Relaxed crystal structures

Mg2GeSiN4 (Pmn21), relaxed in r2SCAN+rVV10:
{"group": "Pmn2_1", "cell": {"a": 6.127, "b": 5.693, "c": 5.073}, "sites": [["Mg", "4b", 0.2497, 0.1686, 0], ["Ge", "2a", 0, 0.3492, 0.4905], ["Si", "2a", 0, 0.6571, 0.9901], ["N", "2a", 0, 0.3768, 0.1258], ["N", "2a", 0, 0.6395, 0.6484], ["N", "4b", 0.2396, 0.8123, 0.0861]]}
